Relaxed structures: I4/m Nb21S8(110) on R-3m Sb(01-15)

4 cells of Nb21S8(110) on 5 of Sb(01-15), with [001] along [50-5-1]; the film is strained by +1.9% and −2.8% in the plane and +0.5% along its normal. The learned potential PET-MAD placed the film on the substrate, for up to three pairs of terminations. DFT then relaxed up to 6 Å on each side of the interface, with the rest of the substrate held and the rest of the film rigid, and the same atoms of each slab alone.

The interface (84 Nb, 32 S and 60 Sb atoms), relaxed in r2SCAN+rVV10:
176
Lattice="-10.8241 -7.3031 0 10.8241 -7.3031 0 0 0 35.84" pbc="T T F"
Sb -4.328 -11.33 6.713
Sb 0.002 -11.33 6.713
Sb 4.332 -11.33 6.713
Sb -2.163 -4.027 6.713
Sb 2.167 -4.027 6.713
Sb -2.163 -13.11 7.423
Sb 2.167 -13.11 7.423
Sb -4.328 -5.806 7.423
Sb 0.002 -5.807 7.423
Sb 4.332 -5.807 7.423
Sb -6.499 -8.277 8.533
Sb -2.17 -8.277 8.533
Sb 2.16 -8.277 8.533
Sb 6.49 -8.277 8.533
Sb -0.005 -0.974 8.533
Sb -4.333 -10.05 9.274
Sb -0.004 -10.05 9.274
Sb 4.326 -10.05 9.274
Sb -2.168 -2.747 9.274
Sb 2.161 -2.747 9.274
Sb -2.171 -12.43 10.293
Sb 2.158 -12.43 10.293
Sb -4.336 -5.127 10.293
Sb -0.006 -5.127 10.293
Sb 4.323 -5.127 10.293
Sb -0.006 -14.217 11.073
Sb -6.5 -6.914 11.073
Sb -2.171 -6.914 11.073
Sb 2.159 -6.914 11.073
Sb 6.489 -6.914 11.073
Sb -0.079 -9.433 12.309
Sb -2.325 -1.917 12.266
Sb 2.162 -1.835 12.543
Sb -4.388 -9.211 12.652
Sb -2.284 -11.104 13.146
Sb 4.276 -3.711 13.116
Sb -0.037 -3.586 13.157
Sb -4.482 -3.542 13.276
Sb 4.291 -8.735 13.435
Sb 2.017 -10.966 13.584
Sb 6.014 -6.24 13.832
Sb 0.212 -13.286 14.287
Sb 1.715 -5.895 14.44
Sb -0.564 -7.624 14.602
Sb 8.503 -7.555 14.566
Sb -8.586 -7.827 15.388
Sb -4.473 -7.911 15.776
Sb -0.434 -2.261 15.798
Sb -6.48 -5.439 15.928
Sb 0.721 -9.882 16.015
Sb -3.314 -3.929 15.957
Sb 3.265 -7.76 16.07
Sb 5.654 -5.408 16.488
Sb -2.935 -10.093 17.127
Sb -0.491 -13.393 17.224
Sb 4.709 -10.125 17.282
Sb 7.507 -8.078 17.278
Sb 1.426 -4.944 17.272
Sb 4.239 -3.032 17.276
Sb -1.395 -6.822 17.363
Nb -6.692 -7.578 17.723
Nb -4.041 -5.877 17.752
Nb 1.553 -2.112 17.801
Nb -1.236 -4 17.851
Nb -0.413 -10.921 18.381
Nb 2.234 -9.207 18.353
Nb 5.024 -7.377 18.364
Nb 7.793 -5.449 18.372
Nb -3.822 -3.014 18.934
Nb -1.035 -1.131 18.921
Nb -9.171 -6.587 18.964
Nb -6.636 -4.926 18.996
Nb 0.584 -6.614 19.435
Nb 3.307 -4.829 19.438
Nb -4.759 -10.29 19.48
Nb -2.16 -8.48 19.463
S 2.984 -7.282 19.746
S 0.274 -9.072 19.828
S 5.724 -5.459 19.799
S -2.374 -10.951 19.918
Nb -7.454 -9.287 19.93
Nb -4.766 -7.461 19.927
Nb 0.653 -3.784 19.949
Nb -2.071 -5.606 19.974
Nb 4.508 -9.559 20.234
Nb 7.244 -7.713 20.244
Nb -0.868 -13.176 20.272
Nb 1.803 -11.338 20.272
Nb -7.229 -6.713 21.03
Nb -4.536 -4.886 21.009
Nb -1.822 -3.039 21.018
Nb 0.892 -1.211 21.01
Nb 2.032 -8.744 21.53
Nb 4.728 -6.949 21.509
Nb -0.647 -10.573 21.579
Nb 7.444 -5.146 21.559
S -5.757 -8.898 21.668
S -3.061 -7.059 21.676
S -0.356 -5.219 21.68
S 2.362 -3.403 21.676
Nb -3.315 -9.595 22.046
Nb -0.623 -7.732 22.017
Nb 2.086 -5.928 22.008
Nb 4.794 -4.123 22.01
Nb 1.157 -13.295 22.185
Nb 3.856 -11.47 22.183
Nb 6.558 -9.648 22.181
Nb 9.271 -7.829 22.188
Nb -5.119 -6.913 23.147
Nb -7.831 -8.738 23.152
Nb -2.416 -5.08 23.164
Nb 0.292 -3.259 23.153
Nb -1.373 -12.499 23.569
Nb 1.333 -10.673 23.569
Nb 4.039 -8.847 23.569
Nb 6.745 -7.021 23.569
Nb -7.623 -6.112 24.248
Nb -4.917 -4.286 24.248
Nb -2.211 -2.46 24.248
Nb 0.495 -0.635 24.248
S -3.876 -8.747 24.262
S -1.17 -6.922 24.262
S 1.536 -5.096 24.262
S 4.242 -3.27 24.262
Nb -4.144 -11.272 24.419
Nb -1.438 -9.446 24.419
Nb 1.268 -7.62 24.419
Nb 3.974 -5.795 24.419
S 0.853 -12.86 24.748
S 3.559 -11.034 24.748
S 6.265 -9.208 24.748
S 8.971 -7.383 24.748
Nb -5.979 -8.551 25.674
Nb -3.273 -6.725 25.674
Nb -0.567 -4.899 25.674
Nb 2.139 -3.073 25.674
S -2.01 -11.519 25.763
S 0.695 -9.693 25.763
S 3.402 -7.867 25.763
S 6.108 -6.042 25.763
Nb -8.714 -7.415 26.552
Nb -6.008 -5.589 26.552
Nb -3.302 -3.764 26.552
Nb -0.596 -1.938 26.552
Nb -0.733 -13.428 26.678
Nb 1.973 -11.603 26.678
Nb 4.679 -9.777 26.678
Nb -3.377 -9.489 26.709
Nb 7.385 -7.951 26.678
Nb -0.671 -7.664 26.709
Nb 2.035 -5.838 26.709
Nb 4.741 -4.012 26.709
S -7.482 -9.242 27.64
S -4.776 -7.417 27.64
S -2.07 -5.591 27.64
S 0.636 -3.765 27.64
Nb -0.737 -10.49 27.678
Nb 1.969 -8.664 27.678
Nb 4.676 -6.838 27.678
Nb 7.382 -5.012 27.678
S -7.761 -5.91 28.357
S -5.055 -4.084 28.357
S -2.349 -2.259 28.357
S 0.357 -0.433 28.357
Nb -5.207 -9.692 28.584
Nb -2.501 -7.866 28.584
Nb 0.205 -6.04 28.584
Nb 2.911 -4.214 28.584
Nb 0.66 -12.571 28.764
Nb 3.366 -10.746 28.764
Nb 6.072 -8.92 28.764
Nb 8.778 -7.094 28.764
S -2.816 -10.326 29.16
S -0.11 -8.5 29.16
S 2.596 -6.674 29.16
S 5.302 -4.848 29.16

The strained slab of I4/m Nb21S8(110) alone (84 Nb and 32 S atoms), relaxed in r2SCAN+rVV10:
116
Lattice="-10.8241 -7.3031 0 10.8241 -7.3031 0 0 0 25.6" pbc="T T F"
Nb -6.76 -7.407 7.171
Nb -4.052 -5.583 7.17
Nb -1.348 -3.755 7.171
Nb 1.36 -1.932 7.17
Nb 0.035 -11.66 7.636
Nb 2.742 -9.835 7.636
Nb 5.447 -8.008 7.637
Nb 8.153 -6.183 7.636
Nb -9.196 -6.713 8.223
Nb -6.489 -4.887 8.223
Nb -3.785 -3.062 8.223
Nb -1.077 -1.236 8.223
S -2.255 -11.173 8.639
S 0.451 -9.347 8.639
S 3.156 -7.521 8.639
S 5.863 -5.695 8.64
Nb -4.658 -10.522 8.809
Nb -1.952 -8.697 8.809
Nb 0.753 -6.871 8.809
Nb 3.46 -5.045 8.809
Nb -7.447 -9.324 8.999
Nb -4.741 -7.498 8.999
Nb -2.035 -5.672 8.998
Nb 0.671 -3.847 8.999
Nb -0.846 -13.268 9.571
Nb 1.86 -11.443 9.571
Nb 4.566 -9.617 9.571
Nb 7.272 -7.791 9.571
Nb -7.181 -6.791 10.276
Nb -4.475 -4.965 10.276
Nb -1.769 -3.139 10.276
Nb 0.937 -1.314 10.276
Nb -0.687 -10.583 10.681
Nb 2.019 -8.758 10.681
Nb 4.725 -6.931 10.681
Nb 7.431 -5.106 10.681
S -5.711 -8.975 10.792
S -3.005 -7.149 10.792
S -0.299 -5.323 10.792
S 2.407 -3.497 10.792
Nb -3.305 -9.626 11.268
Nb -0.6 -7.8 11.268
Nb 2.106 -5.974 11.267
Nb 4.812 -4.148 11.268
Nb 1.192 -13.374 11.455
Nb 3.898 -11.548 11.455
Nb 6.604 -9.723 11.455
Nb 9.31 -7.897 11.455
Nb -7.81 -8.776 12.348
Nb -5.104 -6.95 12.348
Nb -2.398 -5.125 12.348
Nb 0.308 -3.299 12.348
Nb -1.363 -12.531 12.795
Nb 1.343 -10.706 12.795
Nb 4.049 -8.88 12.795
Nb 6.755 -7.054 12.795
S -3.866 -8.78 13.489
S -1.16 -6.955 13.489
Nb -7.613 -6.145 13.475
S 1.546 -5.129 13.489
Nb -4.907 -4.319 13.475
S 4.252 -3.303 13.489
Nb -2.201 -2.493 13.475
Nb 0.505 -0.668 13.475
Nb -4.134 -11.305 13.646
Nb -1.428 -9.479 13.646
Nb 1.278 -7.654 13.646
Nb 3.984 -5.828 13.646
S 0.863 -12.893 13.974
S 3.569 -11.067 13.974
S 6.275 -9.241 13.974
S 8.981 -7.416 13.974
Nb -5.969 -8.584 14.901
Nb -3.263 -6.758 14.901
Nb -0.557 -4.932 14.901
Nb 2.149 -3.106 14.901
S -2 -11.552 14.989
S 0.706 -9.726 14.989
S 3.412 -7.9 14.989
S 6.118 -6.075 14.989
Nb -8.704 -7.448 15.779
Nb -5.998 -5.622 15.779
Nb -3.292 -3.797 15.779
Nb -0.586 -1.971 15.779
Nb -0.723 -13.461 15.904
Nb 1.983 -11.636 15.904
Nb 4.689 -9.81 15.904
Nb -3.367 -9.522 15.936
Nb 7.395 -7.984 15.904
Nb -0.661 -7.697 15.936
Nb 2.045 -5.871 15.936
Nb 4.752 -4.045 15.936
Nb -0.726 -10.523 16.904
S -7.471 -9.275 16.867
Nb 1.98 -8.697 16.904
S -4.765 -7.45 16.867
Nb 4.686 -6.871 16.904
S -2.059 -5.624 16.867
Nb 7.392 -5.045 16.904
S 0.647 -3.798 16.867
S -7.751 -5.943 17.583
S -5.045 -4.117 17.583
S -2.339 -2.292 17.583
S 0.367 -0.466 17.583
Nb -5.197 -9.725 17.81
Nb -2.491 -7.899 17.81
Nb 0.215 -6.073 17.81
Nb 2.921 -4.247 17.81
Nb 0.671 -12.604 17.99
Nb 3.377 -10.779 17.99
Nb 6.083 -8.953 17.99
Nb 8.789 -7.127 17.99
S -2.805 -10.359 18.386
S -0.099 -8.533 18.386
S 2.607 -6.707 18.386
S 5.313 -4.881 18.386
